Relaxed point defects in LaBiO4 (C2/c)

Each is one defect in a periodic cell, named by the atoms that it adds and removes. Nearby atoms may have rearranged, and its site needn't be the most stable one. Unless it was free, the lattice is the bulk crystal's, which may come from another functional.

One interstitial Cl atom (Bi10ClLa10O40, charge +5), loosely relaxed in r2SCAN:
61
Lattice="-3.0086 -5.7873 8.2869 -3.0086 5.7873 8.2869 -7.7866 -5.7873 -4.1609" pbc="T T T"
O -8.266 -5.441 -0.993
O -4.349 -2.486 -0.755
O -7.13 -3.425 0.606
Cl -8.405 -2.701 0.682
O -2.789 -0.336 0.899
Bi -8.304 -6.119 0.96
La -4.606 -4.199 0.959
O -9.464 -3.589 1.178
O -8.456 -7.932 2.347
O -4.945 -2.493 2.582
O -8.337 -5.447 2.919
O -4.497 0.316 2.936
La -2.783 -1.685 3.005
Bi -6.302 -0.998 3.031
Bi -10.074 -6.907 3.243
La -10.038 -1.472 3.163
O -7.827 -2.371 3.281
O -2.726 -3.382 4.748
La -7.866 -4.116 4.994
O -10.185 -3.113 5.034
O -6.183 -0.266 5.026
O -9.83 -5.938 5.078
O -9.746 -0.198 5.139
Bi -7.923 1.206 5.103
La -4.255 1.557 5.127
O -5.919 -6.116 5.249
Bi -4.238 -4.65 5.221
O -9.397 -8.925 5.292
O -2.587 -0.499 5.28
O -5.703 -3.257 5.491
O -8.087 -2.532 6.811
O -4.352 3.267 6.88
La -9.338 -7.177 7.019
Bi -9.52 -1.14 6.981
O -7.897 0.372 7.045
O -11.579 -5.46 7.054
Bi -5.833 -6.909 7.222
O -7.608 -5.426 7.245
O -4.081 -5.44 7.186
La -5.916 -1.593 7.207
O -3.916 0.384 7.346
O -11.712 -8.257 7.439
O -3.723 -2.484 7.697
O -11.147 -2.14 7.892
O -6.038 -3.303 8.968
O -9.249 -0.473 9.116
Bi -7.548 -4.669 9.232
O -9.427 -6.158 9.287
La -11.277 -4.237 9.255
La -3.886 -4.225 9.323
O -5.656 -0.296 9.348
Bi -3.862 1.232 9.272
O -5.427 2.475 9.641
O -9.05 -3.367 9.678
O -11.058 -5.334 11.425
La -9.069 -1.67 11.4
Bi -5.651 -0.828 11.355
O -7.387 0.394 11.468
O -6.815 -2.461 11.754
O -9.403 -3.255 13.072
O -5.429 -0.353 13.372

One interstitial Cl atom (Bi10ClLa10O40, atomic moments summing to 0.9 μB), loosely relaxed in r2SCAN:
61
Lattice="-3.0086 -5.7873 8.2869 -3.0086 5.7873 8.2869 -7.7866 -5.7873 -4.1609" pbc="T T T"
O -8.445 -5.522 -1.028
O -4.354 -2.487 -0.714
O -6.793 -3.409 0.398
O -6.531 -6.161 0.867
Bi -8.297 -4.714 0.926
La -4.493 -4.247 0.893
O -2.798 -0.348 0.925
O -9.712 -3.298 1.372
O -8.452 -8.232 2.698
O -4.825 -2.406 2.715
O -8.319 -5.469 2.952
Cl -6.249 -4.239 3.032
O -4.454 0.311 2.984
Bi -9.977 -6.893 3.053
La -9.98 -1.588 3.104
La -2.509 -1.628 3.083
Bi -6.296 -0.947 3.128
O -7.805 -2.193 3.718
O -10.171 -3.306 4.833
O -2.74 -3.3 4.814
O -9.858 -6.115 5.056
O -6.089 -0.239 5.101
Bi -4.167 -4.725 5.204
La -7.964 -4.173 5.229
O -9.71 -0.281 5.249
O -2.32 -0.327 5.206
Bi -7.91 1.161 5.183
La -4.183 1.625 5.166
O -5.949 -6.139 5.268
O -9.409 -9.068 5.477
O -5.652 -3.376 5.692
O -8.123 -2.49 6.93
O -4.397 3.286 6.907
O -11.49 -5.474 7.133
O -7.804 0.297 7.118
La -9.595 -7.379 7.206
Bi -5.873 -6.908 7.237
O -4.069 -5.503 7.179
La -5.871 -1.606 7.241
Bi -9.623 -1.124 7.185
O -7.677 -5.483 7.322
O -3.949 0.33 7.314
O -11.105 -2.489 7.563
O -3.648 -2.479 7.608
O -6.074 -3.333 8.958
Bi -7.565 -4.69 9.288
La -11.292 -4.167 9.287
La -3.846 -4.188 9.306
Bi -3.847 1.073 9.308
O -9.381 -6.107 9.398
O -5.59 -0.354 9.38
O -9.044 -3.332 9.68
O -5.339 2.451 9.667
O -4.032 -2.501 11.028
La -9.219 -1.604 11.363
Bi -5.473 -1.117 11.421
O -11.018 -5.327 11.479
O -7.064 0.287 11.483
O -7.001 -2.473 11.759
O -9.428 -3.269 13.104
O -5.34 -0.321 13.43

One interstitial Cl atom (Bi10ClLa10O40, charge +2, atomic moments summing to 0.9 μB), loosely relaxed in r2SCAN:
61
Lattice="-3.0086 -5.7873 8.2869 -3.0086 5.7873 8.2869 -7.7866 -5.7873 -4.1609" pbc="T T T"
O -8.395 -5.544 -1.018
O -4.323 -2.503 -0.76
O -6.78 -3.396 0.449
La -4.504 -4.212 0.839
O -6.522 -6.138 0.902
Bi -8.288 -4.715 0.93
O -2.771 -0.307 0.935
O -9.725 -3.28 1.297
O -4.741 -2.265 2.606
O -8.507 -8.247 2.671
O -8.266 -5.448 2.967
Bi -6.227 -0.841 3.04
O -4.434 0.406 2.965
Bi -9.978 -6.866 3.068
La -9.931 -1.665 3.071
La -2.455 -1.595 3.093
O -4.757 -5.148 3.221
Cl -6.171 -3.948 3.167
O -7.494 -2.543 3.293
O -10.112 -3.313 4.797
O -2.785 -3.326 4.758
O -9.853 -6.108 5.07
O -6.135 -0.344 5.062
O -2.332 -0.293 5.237
Bi -7.925 1.08 5.18
La -4.192 1.626 5.187
O -5.933 -6.159 5.343
Bi -4.199 -4.7 5.311
La -7.976 -4.253 5.335
O -9.635 -0.39 5.253
O -9.387 -9.121 5.485
O -5.703 -3.413 5.83
O -11.755 -8.358 6.874
O -4.348 3.28 6.914
O -8.103 -2.527 6.964
O -11.503 -5.514 7.13
O -7.769 0.264 7.128
La -9.553 -7.406 7.201
O -3.954 -5.559 7.215
Bi -9.598 -1.152 7.233
Bi -5.831 -6.933 7.294
La -5.869 -1.592 7.295
O -7.656 -5.497 7.359
O -4 0.33 7.375
O -11.083 -2.536 7.538
O -3.642 -2.466 7.615
O -6.029 -3.267 9.055
O -9.376 -6.035 9.346
Bi -7.551 -4.603 9.264
La -11.313 -4.164 9.275
La -3.804 -4.227 9.293
Bi -3.829 1.118 9.336
O -5.725 -0.296 9.517
O -5.324 2.483 9.641
O -9.074 -3.297 9.673
La -9.314 -1.61 11.39
Bi -5.416 -1.228 11.365
O -11.085 -5.497 11.46
O -7.062 -2.345 11.766
O -9.439 -3.378 13.036
O -5.523 -0.32 13.276

One interstitial Cl atom (Bi10ClLa10O40, charge +4, atomic moments summing to 0.9 μB), loosely relaxed in r2SCAN:
61
Lattice="-3.0086 -5.7873 8.2869 -3.0086 5.7873 8.2869 -7.7866 -5.7873 -4.1609" pbc="T T T"
O -8.268 -5.475 -1.016
O -4.364 -2.451 -0.73
O -7.108 -3.514 0.719
Cl -8.372 -2.765 0.704
Bi -8.278 -6.142 0.944
La -4.584 -4.204 0.949
O -2.794 -0.284 0.913
O -9.461 -3.619 1.214
O -8.472 -7.961 2.341
O -4.95 -2.497 2.598
O -8.248 -5.475 2.907
O -4.522 0.313 2.93
La -2.796 -1.664 3.021
Bi -6.311 -0.999 3.016
La -10.045 -1.466 3.112
Bi -10.033 -6.88 3.261
O -7.837 -2.359 3.314
O -2.747 -3.374 4.731
La -7.84 -4.109 4.992
O -6.188 -0.281 5.018
O -9.736 -5.912 5.072
O -10.166 -3.059 5.064
O -9.76 -0.207 5.108
Bi -7.949 1.194 5.097
La -4.276 1.552 5.134
Bi -4.224 -4.701 5.171
O -9.412 -8.929 5.301
O -5.948 -6.131 5.266
O -2.561 -0.499 5.285
O -5.67 -3.292 5.52
O -8.051 -2.537 6.822
Bi -9.537 -1.195 6.933
O -4.367 3.272 6.911
La -9.358 -7.148 7.019
O -11.493 -5.416 7.012
O -7.927 0.357 7.023
Bi -5.837 -6.891 7.244
O -4.092 -5.432 7.182
La -5.899 -1.564 7.196
O -7.604 -5.395 7.27
O -3.792 0.456 7.345
O -11.63 -8.375 7.48
O -3.723 -2.41 7.77
O -11.159 -2.168 7.878
O -6.041 -3.228 9.042
O -9.232 -0.533 9.078
Bi -7.546 -4.63 9.247
La -11.312 -4.269 9.212
O -5.679 -0.09 9.194
O -9.458 -6.178 9.282
La -3.88 -4.223 9.314
Bi -3.868 1.286 9.286
O -5.407 2.58 9.633
O -9.086 -3.376 9.661
Bi -5.69 -0.933 11.256
O -11.065 -5.331 11.413
La -9.105 -1.684 11.424
O -7.451 0.355 11.434
O -6.954 -2.554 11.844
O -9.439 -3.263 13.111
O -5.476 -0.337 13.345

One interstitial S atom (Bi10La10O40S, charge -2), loosely relaxed in r2SCAN:
61
Lattice="-3.0086 -5.7873 8.2869 -3.0086 5.7873 8.2869 -7.7866 -5.7873 -4.1609" pbc="T T T"
O -8.469 -5.796 -1.318
O -4.413 -2.464 -0.605
Bi -8.549 -4.625 0.727
O -6.351 -6.129 0.823
O -2.863 -0.312 0.9
O -6.63 -3.172 1.241
O -8.497 -8.213 2.61
S -6.404 -3.44 2.75
O -5.034 -2.73 2.912
O -4.234 0.511 2.925
Bi -9.935 -6.813 3.026
O -8.297 -5.423 2.97
La -10.047 -1.552 3.079
La -2.499 -1.595 3.06
Bi -6.184 -0.548 3.083
O -7.526 -2.585 3.404
O -2.792 -3.289 4.731
O -10.124 -3.29 4.835
O -9.789 -6.182 5.094
Bi -4.193 -4.749 5.125
La -8.005 -4.321 5.232
O -9.534 -0.386 5.229
O -2.513 -0.34 5.168
Bi -7.931 1.172 5.228
La -4.268 1.716 5.208
O -6.002 -6.156 5.251
O -6.077 -0.057 5.259
O -5.726 -3.41 5.533
O -9.44 -9.093 5.569
O -2.136 2.682 5.598
O -8.065 -2.512 6.877
O -4.457 3.321 7.024
O -11.304 -5.442 7.11
La -5.808 -1.577 7.15
O -7.819 0.319 7.144
O -11.584 -8.664 7.197
La -9.63 -7.347 7.235
Bi -5.936 -6.876 7.238
O -4.146 -5.47 7.163
Bi -9.608 -1.173 7.215
O -7.609 -5.42 7.275
O -3.809 0.424 7.338
O -11.099 -2.539 7.595
O -3.621 -2.412 7.623
O -5.996 -3.209 9.011
O -9.325 -5.861 9.187
Bi -7.54 -4.542 9.224
La -11.339 -4.185 9.248
O -5.553 -0.251 9.202
La -7.298 1.359 9.16
La -3.805 -4.215 9.31
Bi -3.798 1.073 9.348
O -9.063 -3.239 9.629
O -5.291 2.466 9.724
La -9.287 -1.514 11.305
Bi -5.526 -1.346 11.421
O -7.405 0.347 11.424
O -11.171 -5.29 11.498
O -7.251 -2.52 11.804
O -9.549 -3.18 13.129
O -5.445 -0.236 13.446

One interstitial S atom (Bi10La10O40S), loosely relaxed in r2SCAN:
61
Lattice="-3.0086 -5.7873 8.2869 -3.0086 5.7873 8.2869 -7.7866 -5.7873 -4.1609" pbc="T T T"
O -8.4 -5.755 -1.24
O -4.352 -2.403 -0.705
S -8.427 -2.34 0.576
O -7.053 -3.022 0.762
La -4.542 -4.167 0.94
O -2.813 -0.272 0.92
Bi -8.225 -5.235 0.973
O -9.536 -3.151 1.278
O -8.556 -8.397 2.697
O -4.821 -2.475 2.66
Bi -6.232 -1.045 3.049
O -4.452 0.324 2.986
Bi -9.963 -6.963 3.137
O -8.111 -5.735 3.115
La -2.566 -1.638 3.075
La -10.026 -1.466 3.133
O -7.77 -2.379 3.404
O -2.758 -3.348 4.749
O -10.135 -3.227 4.789
O -9.803 -6.043 5.03
La -7.883 -4.17 5.02
O -6.126 -0.296 5.044
Bi -4.235 -4.722 5.112
O -9.677 -0.283 5.142
Bi -7.964 1.12 5.115
La -4.275 1.592 5.149
O -5.972 -6.154 5.266
O -2.418 -0.486 5.283
O -9.448 -9.06 5.521
O -5.678 -3.327 5.519
O -8.056 -2.501 6.784
O -4.383 3.309 6.922
La -9.366 -7.147 6.992
O -11.43 -5.449 6.993
Bi -9.603 -1.224 7.086
O -7.909 0.347 7.059
Bi -5.837 -6.851 7.244
O -4.106 -5.415 7.188
La -5.895 -1.548 7.198
O -7.602 -5.36 7.273
O -3.773 0.407 7.288
O -11.682 -8.44 7.364
O -11.088 -2.549 7.588
O -3.734 -2.405 7.79
O -5.752 0.002 9.048
O -6.059 -3.208 9.113
O -9.292 -0.526 9.086
La -11.336 -4.277 9.184
O -9.284 -6.104 9.316
Bi -7.559 -4.642 9.297
La -3.861 -4.239 9.319
Bi -3.876 1.191 9.254
O -9.102 -3.359 9.609
O -5.36 2.574 9.635
Bi -5.818 -1.061 11.16
O -10.987 -5.419 11.406
La -9.283 -1.709 11.376
O -7.565 0.38 11.385
O -7.175 -2.59 11.859
O -9.488 -3.307 13.176
O -5.588 -0.306 13.325

One interstitial S atom (Bi10La10O40S, charge +2), loosely relaxed in r2SCAN:
61
Lattice="-3.0086 -5.7873 8.2869 -3.0086 5.7873 8.2869 -7.7866 -5.7873 -4.1609" pbc="T T T"
O -8.512 -5.499 -1.038
O -4.352 -2.509 -0.688
O -6.671 -6.135 0.853
O -2.809 -0.345 0.905
Bi -8.499 -4.946 0.953
O -6.765 -3.436 1.114
O -9.673 -3.337 1.37
O -5.09 -2.738 2.589
O -8.489 -8.234 2.745
S -6.418 -3.488 2.653
O -4.233 0.512 2.95
O -8.31 -5.484 2.995
La -2.548 -1.627 3.04
La -9.974 -1.564 3.095
Bi -9.983 -6.912 3.151
Bi -6.169 -0.557 3.215
O -7.52 -2.634 3.262
O -2.768 -3.311 4.712
O -10.073 -3.288 4.81
O -9.808 -6.14 5.156
O -5.944 -6.11 5.247
Bi -4.181 -4.728 5.154
O -9.751 -0.32 5.243
La -4.201 1.716 5.191
La -7.937 -4.298 5.261
O -2.418 -0.436 5.255
Bi -7.945 1.257 5.257
O -5.69 -3.319 5.392
O -6.109 0.074 5.391
O -9.475 -9.061 5.674
O -8.098 -2.499 6.836
O -11.769 -8.241 6.946
O -4.36 3.346 6.923
O -4.081 -5.458 7.146
Bi -5.877 -6.883 7.233
O -11.529 -5.427 7.156
La -5.84 -1.616 7.152
Bi -9.634 -1.168 7.156
O -7.967 0.282 7.172
La -9.596 -7.307 7.307
O -7.631 -5.485 7.29
O -3.841 0.365 7.373
O -11.156 -2.475 7.53
O -3.668 -2.498 7.6
O -6.051 -3.275 8.88
La -7.267 1.395 9.077
Bi -7.561 -4.579 9.234
O -9.34 -5.871 9.301
La -3.878 -4.177 9.321
La -11.309 -4.115 9.321
Bi -3.753 1.11 9.347
O -5.539 -0.366 9.361
O -9.034 -3.197 9.633
O -5.283 2.468 9.623
La -9.237 -1.544 11.346
Bi -5.493 -1.09 11.386
O -7.222 0.34 11.409
O -11.161 -5.333 11.575
O -7.007 -2.408 11.757
O -9.485 -3.166 13.058
O -5.396 -0.325 13.386

One interstitial S atom (Bi10La10O40S, charge +4), loosely relaxed in r2SCAN:
61
Lattice="-3.0086 -5.7873 8.2869 -3.0086 5.7873 8.2869 -7.7866 -5.7873 -4.1609" pbc="T T T"
O -8.41 -5.512 -1.018
O -4.375 -2.548 -0.706
O -6.533 -6.113 0.843
O -2.851 -0.329 0.904
Bi -8.411 -4.958 0.985
O -6.703 -3.385 1.261
O -9.61 -3.363 1.411
O -8.474 -8.26 2.74
S -6.389 -3.309 2.792
O -5.124 -2.41 2.771
O -4.341 0.427 2.925
O -8.203 -5.493 3.004
Bi -9.966 -6.933 3.145
La -10.007 -1.602 3.084
La -2.528 -1.644 3.052
Bi -6.236 -0.42 3.075
O -7.451 -2.33 3.354
O -2.821 -3.335 4.689
O -10.083 -3.297 4.822
O -9.81 -6.148 5.124
O -6.115 -0.262 5.09
Bi -4.205 -4.789 5.157
La -4.133 1.656 5.204
O -5.99 -6.196 5.273
La -7.96 -4.325 5.279
O -2.354 -0.431 5.259
O -9.64 -0.348 5.256
Bi -7.97 1.188 5.267
O -5.724 -3.417 5.446
O -9.467 -9.097 5.652
O -11.789 -8.281 6.936
O -4.373 3.269 6.927
O -8.085 -2.587 6.973
O -11.526 -5.461 7.129
La -5.8 -1.668 7.14
O -7.751 0.213 7.12
La -9.627 -7.356 7.245
Bi -5.885 -6.953 7.245
O -4.096 -5.53 7.154
Bi -9.579 -1.203 7.182
O -7.712 -5.532 7.309
O -3.862 0.326 7.351
O -11.132 -2.474 7.549
O -3.636 -2.534 7.601
O -6.022 -3.25 8.93
La -7.292 1.389 9.099
Bi -7.52 -4.573 9.164
O -9.391 -6.05 9.348
La -3.863 -4.199 9.313
La -11.392 -4.129 9.259
Bi -3.778 1.099 9.325
O -5.557 -0.369 9.356
O -5.301 2.461 9.635
O -9.081 -3.387 9.723
La -9.227 -1.611 11.374
Bi -5.509 -1.12 11.359
O -7.307 0.322 11.409
O -11.145 -5.348 11.522
O -6.995 -2.468 11.766
O -9.426 -3.385 13.04
O -5.427 -0.349 13.358

One interstitial S atom (Bi10La10O40S, charge -1, atomic moments summing to 0.9 μB), loosely relaxed in r2SCAN:
61
Lattice="-3.0086 -5.7873 8.2869 -3.0086 5.7873 8.2869 -7.7866 -5.7873 -4.1609" pbc="T T T"
O -8.397 -5.747 -1.253
O -4.475 -2.513 -0.707
S -8.42 -2.367 0.602
O -7.058 -3.07 0.788
Bi -8.227 -5.27 0.969
La -4.57 -4.176 0.953
O -2.829 -0.186 0.968
O -9.533 -3.193 1.275
O -8.544 -8.374 2.675
O -4.826 -2.463 2.659
O -4.496 0.334 2.984
O -8.107 -5.725 3.128
La -2.586 -1.622 3.062
La -10.022 -1.467 3.116
Bi -6.242 -1.033 3.054
Bi -9.959 -6.961 3.152
O -7.764 -2.376 3.426
O -2.762 -3.368 4.719
O -10.111 -3.208 4.845
O -9.809 -6.037 5.038
Bi -4.227 -4.746 5.137
La -7.856 -4.185 5.056
O -9.67 -0.291 5.138
O -6.138 -0.287 5.056
Bi -7.968 1.138 5.127
La -4.255 1.572 5.139
O -5.953 -6.114 5.246
O -2.432 -0.506 5.28
O -9.466 -9.049 5.466
O -5.656 -3.317 5.544
O -8.046 -2.492 6.799
O -4.259 3.189 6.888
La -9.375 -7.144 7.011
O -11.463 -5.406 6.977
Bi -9.606 -1.228 7.069
O -7.927 0.345 7.063
O -3.96 -5.394 7.183
La -5.892 -1.534 7.2
Bi -5.828 -6.991 7.265
O -7.725 -5.339 7.279
O -3.753 0.399 7.287
O -11.665 -8.426 7.384
O -11.107 -2.527 7.604
O -3.74 -2.391 7.788
O -5.743 0.046 9.032
O -6.077 -3.17 9.092
O -9.285 -0.541 9.085
La -11.34 -4.275 9.182
Bi -3.879 1.23 9.234
O -9.329 -6.111 9.329
Bi -7.567 -4.634 9.274
La -3.882 -4.254 9.279
O -9.111 -3.358 9.624
O -5.359 2.644 9.564
Bi -5.802 -1.059 11.143
O -10.986 -5.393 11.418
La -9.267 -1.696 11.391
O -7.532 0.373 11.381
O -7.165 -2.587 11.856
O -9.481 -3.288 13.201
O -5.559 -0.335 13.288

One interstitial S atom (Bi10La10O40S, charge +1, atomic moments summing to 0.9 μB), loosely relaxed in r2SCAN:
61
Lattice="-3.0086 -5.7873 8.2869 -3.0086 5.7873 8.2869 -7.7866 -5.7873 -4.1609" pbc="T T T"
O -8.503 -5.663 -1.161
O -4.367 -2.513 -0.698
O -6.544 -6.122 0.83
Bi -8.525 -4.842 0.884
O -2.842 -0.349 0.891
O -6.673 -3.297 1.135
O -9.795 -3.232 1.458
O -8.499 -8.23 2.722
S -6.388 -3.455 2.666
O -5.028 -2.719 2.723
O -4.218 0.531 2.935
O -8.304 -5.485 2.997
Bi -9.981 -6.877 3.113
La -9.983 -1.56 3.099
La -2.528 -1.625 3.052
Bi -6.165 -0.545 3.175
O -7.505 -2.607 3.303
O -2.762 -3.312 4.736
O -10.092 -3.284 4.839
O -9.826 -6.14 5.153
O -5.948 -6.117 5.238
Bi -4.182 -4.726 5.153
La -7.956 -4.3 5.244
O -2.486 -0.409 5.246
O -9.651 -0.336 5.239
La -4.222 1.715 5.2
O -6.084 0.031 5.333
Bi -7.94 1.231 5.253
O -5.702 -3.344 5.433
O -9.479 -9.089 5.686
O -8.086 -2.508 6.844
O -11.787 -8.297 6.999
O -4.387 3.344 6.952
O -4.086 -5.461 7.148
La -5.838 -1.606 7.145
Bi -5.898 -6.889 7.222
O -11.545 -5.465 7.158
Bi -9.628 -1.174 7.177
O -7.887 0.28 7.154
La -9.598 -7.314 7.293
O -7.645 -5.489 7.272
O -3.878 0.383 7.387
O -11.126 -2.535 7.539
O -3.655 -2.472 7.615
O -6.034 -3.284 8.876
La -7.285 1.391 9.085
Bi -7.557 -4.58 9.22
O -9.345 -5.864 9.259
La -3.864 -4.195 9.313
La -11.305 -4.133 9.318
O -5.557 -0.387 9.376
Bi -3.765 1.103 9.359
O -9.035 -3.215 9.645
O -5.294 2.453 9.643
La -9.268 -1.526 11.319
Bi -5.506 -1.111 11.397
O -7.238 0.34 11.416
O -11.162 -5.31 11.55
O -7.037 -2.409 11.738
O -9.501 -3.171 13.061
O -5.41 -0.318 13.384

One interstitial S atom (Bi10La10O40S, charge +3, atomic moments summing to 0.9 μB), loosely relaxed in r2SCAN:
61
Lattice="-3.0086 -5.7873 8.2869 -3.0086 5.7873 8.2869 -7.7866 -5.7873 -4.1609" pbc="T T T"
O -8.445 -5.518 -1.024
O -4.363 -2.541 -0.691
O -6.578 -6.12 0.854
O -2.823 -0.35 0.902
Bi -8.442 -4.954 0.969
O -6.741 -3.405 1.21
O -9.643 -3.363 1.393
O -8.477 -8.25 2.737
O -5.096 -2.582 2.71
S -6.399 -3.405 2.751
O -4.265 0.46 2.927
O -8.245 -5.492 2.999
La -2.539 -1.643 3.048
Bi -9.972 -6.93 3.143
La -9.984 -1.6 3.087
Bi -6.215 -0.478 3.102
O -7.477 -2.484 3.353
O -2.796 -3.334 4.707
O -10.08 -3.304 4.825
O -9.805 -6.155 5.133
Bi -4.188 -4.778 5.16
O -6.115 -0.141 5.215
La -4.168 1.663 5.193
O -5.962 -6.179 5.264
La -7.95 -4.325 5.275
O -9.673 -0.361 5.261
O -2.381 -0.439 5.257
Bi -7.96 1.185 5.255
O -5.707 -3.4 5.439
O -9.466 -9.11 5.668
O -11.778 -8.277 6.942
O -8.088 -2.574 6.933
O -4.362 3.285 6.929
O -11.528 -5.457 7.135
La -5.817 -1.66 7.148
O -7.827 0.225 7.147
Bi -5.874 -6.939 7.243
O -4.076 -5.517 7.153
Bi -9.592 -1.201 7.185
La -9.608 -7.348 7.257
O -7.654 -5.523 7.296
O -3.858 0.334 7.36
O -11.142 -2.478 7.548
O -3.645 -2.525 7.607
O -6.026 -3.273 8.915
La -7.288 1.389 9.1
Bi -7.534 -4.588 9.193
O -9.365 -5.946 9.274
La -3.865 -4.204 9.314
La -11.352 -4.133 9.285
Bi -3.773 1.096 9.332
O -5.555 -0.376 9.359
O -5.295 2.456 9.633
O -9.053 -3.303 9.686
La -9.23 -1.597 11.369
Bi -5.501 -1.12 11.37
O -7.273 0.319 11.412
O -11.194 -5.345 11.538
O -6.999 -2.452 11.769
O -9.455 -3.309 13.057
O -5.406 -0.351 13.366

One interstitial Fe atom (Bi10FeLa10O40, charge +2, atomic moments summing to 1.9 μB), loosely relaxed in r2SCAN:
61
Lattice="-3.0086 -5.7873 8.2869 -3.0086 5.7873 8.2869 -7.7866 -5.7873 -4.1609" pbc="T T T"
O -8.414 -5.57 -1.031
O -4.342 -2.465 -0.708
O -6.456 -6.149 0.842
La -4.352 -4.28 0.82
Bi -8.287 -4.609 0.924
O -2.795 -0.323 0.954
O -6.547 -3.365 1.197
O -8.474 -8.151 2.656
O -4.881 -2.356 2.837
Bi -10.149 -7.069 3.011
O -4.418 0.411 3.001
O -7.545 -4.951 3.075
O -4.875 -4.985 3.082
Fe -6.231 -3.679 3.087
La -9.955 -1.596 3.061
La -2.522 -1.603 3.106
Bi -6.238 -0.771 3.07
O -7.584 -2.35 3.357
O -10.182 -3.373 4.686
O -9.789 -6.21 4.885
O -2.784 -3.226 4.898
O -5.885 -3.444 4.988
Bi -4.19 -4.729 5.149
O -6.132 -0.26 5.086
O -9.66 -0.356 5.229
Bi -7.933 1.144 5.164
La -4.236 1.659 5.234
O -5.985 -6.17 5.309
La -8.135 -4.289 5.343
O -2.232 -0.264 5.349
O -9.44 -9.101 5.491
O -2.01 2.582 5.504
O -8.127 -2.496 6.894
O -4.387 3.298 6.973
O -11.571 -8.587 7.149
O -11.21 -5.501 7.055
O -7.788 0.305 7.091
La -9.513 -7.4 7.22
O -4.102 -5.466 7.154
La -5.962 -1.611 7.214
Bi -9.636 -1.13 7.214
Bi -5.852 -6.881 7.265
O -4.054 0.236 7.328
O -7.634 -5.448 7.361
O -3.826 -2.625 7.515
O -11.11 -2.52 7.511
O -6.03 -3.266 9.022
La -11.288 -4.16 9.193
O -9.34 -6.034 9.348
Bi -7.55 -4.61 9.297
La -3.832 -4.281 9.324
Bi -3.853 1.04 9.308
O -5.596 -0.355 9.414
O -9.068 -3.296 9.652
O -5.301 2.434 9.761
O -11.066 -5.37 11.444
La -9.27 -1.527 11.359
Bi -5.373 -1.408 11.4
O -7.135 -2.434 11.801
O -9.469 -3.291 13.079
O -5.473 -0.229 13.274

One interstitial Fe atom (Bi10FeLa10O40, charge +4, atomic moments summing to 3.8 μB), loosely relaxed in r2SCAN:
61
Lattice="-3.0086 -5.7873 8.2869 -3.0086 5.7873 8.2869 -7.7866 -5.7873 -4.1609" pbc="T T T"
O -8.448 -5.533 -1.002
O -4.31 -2.543 -0.766
La -4.361 -4.311 0.766
O -6.558 -6.155 0.853
Bi -8.256 -4.697 0.919
O -6.637 -3.387 0.893
O -2.789 -0.367 0.934
O -9.681 -3.28 1.339
O -8.459 -8.146 2.71
O -4.957 -2.406 2.752
O -7.556 -4.959 3.02
O -4.386 0.382 2.985
Bi -10.13 -7.065 3.074
O -4.911 -4.959 3.148
Fe -6.234 -3.686 3.081
La -9.94 -1.631 3.084
La -2.527 -1.627 3.091
Bi -6.232 -0.735 3.085
O -7.509 -2.406 3.422
O -10.158 -3.368 4.748
O -2.788 -3.273 4.844
O -9.81 -6.18 4.948
O -6.115 -0.253 5.094
Bi -4.214 -4.696 5.249
O -9.68 -0.369 5.238
Bi -7.926 1.153 5.185
La -4.186 1.645 5.213
O -5.915 -6.153 5.32
O -5.829 -3.385 5.278
La -8.102 -4.312 5.4
O -2.175 -0.275 5.388
O -9.441 -9.116 5.521
O -8.159 -2.551 6.947
O -4.344 3.261 6.944
O -11.689 -8.448 6.981
O -11.406 -5.573 7.095
O -7.805 0.234 7.091
O -4.014 -5.531 7.171
La -5.959 -1.666 7.192
Bi -9.644 -1.158 7.193
La -9.515 -7.45 7.266
Bi -5.831 -6.944 7.266
O -7.666 -5.548 7.367
O -4.067 0.217 7.362
O -3.789 -2.652 7.492
O -11.134 -2.525 7.517
O -6.034 -3.328 8.941
La -11.297 -4.141 9.243
Bi -7.551 -4.634 9.273
La -3.844 -4.292 9.309
Bi -3.843 1.048 9.309
O -9.366 -6.041 9.363
O -5.668 -0.393 9.509
O -9.062 -3.32 9.694
O -5.315 2.418 9.713
La -9.244 -1.557 11.375
Bi -5.345 -1.28 11.381
O -11.087 -5.405 11.474
O -7.019 -2.355 11.751
O -9.425 -3.318 13.056
O -5.52 -0.274 13.226

One interstitial Fe atom (Bi10FeLa10O40, atomic moments summing to 1.9 μB), loosely relaxed in r2SCAN:
61
Lattice="-3.0086 -5.7873 8.2869 -3.0086 5.7873 8.2869 -7.7866 -5.7873 -4.1609" pbc="T T T"
O -8.418 -5.74 -1.162
O -4.368 -2.47 -0.713
Bi -8.333 -4.465 0.815
La -4.362 -4.301 0.84
O -2.839 -0.343 0.968
O -6.46 -3.354 1.288
O -8.47 -8.108 2.564
Bi -10.194 -7.091 2.9
O -4.859 -2.362 2.93
O -4.437 0.406 3.001
O -4.826 -4.972 3.137
Fe -6.207 -3.701 3.144
La -9.998 -1.591 3.058
La -2.497 -1.608 3.128
Bi -6.24 -0.806 3.06
O -7.454 -4.962 3.176
O -7.594 -2.377 3.383
O -10.21 -3.403 4.665
O -9.789 -6.254 4.796
O -2.757 -3.21 4.949
O -5.906 -3.472 5.015
O -6.148 -0.292 5.078
Bi -7.933 1.112 5.145
Bi -4.17 -4.715 5.218
O -9.588 -0.385 5.225
La -4.276 1.668 5.229
O -5.968 -6.195 5.334
O -2.465 -0.29 5.258
O -9.442 -9.11 5.387
La -8.175 -4.314 5.35
O -2.151 2.75 5.431
O -8.111 -2.507 6.885
O -11.062 -5.489 7.014
O -4.434 3.26 7.045
O -7.759 0.34 7.077
La -9.515 -7.431 7.151
O -4.111 -5.499 7.22
Bi -9.631 -1.151 7.238
O -11.418 -8.782 7.287
Bi -5.871 -6.896 7.281
La -5.981 -1.572 7.287
O -4.065 0.236 7.312
O -7.619 -5.439 7.362
O -3.859 -2.65 7.501
O -11.072 -2.582 7.534
O -6.011 -3.286 9.085
O -9.243 -0.431 9.115
La -11.292 -4.213 9.167
O -9.325 -6.087 9.328
Bi -7.552 -4.625 9.312
Bi -3.888 0.997 9.298
La -3.808 -4.327 9.357
O -5.614 -0.327 9.371
O -9.088 -3.339 9.64
O -5.295 2.421 9.808
La -9.27 -1.514 11.335
O -11.052 -5.384 11.413
Bi -5.388 -1.534 11.52
O -7.232 -2.479 11.797
O -9.51 -3.29 13.075
O -5.474 -0.183 13.351
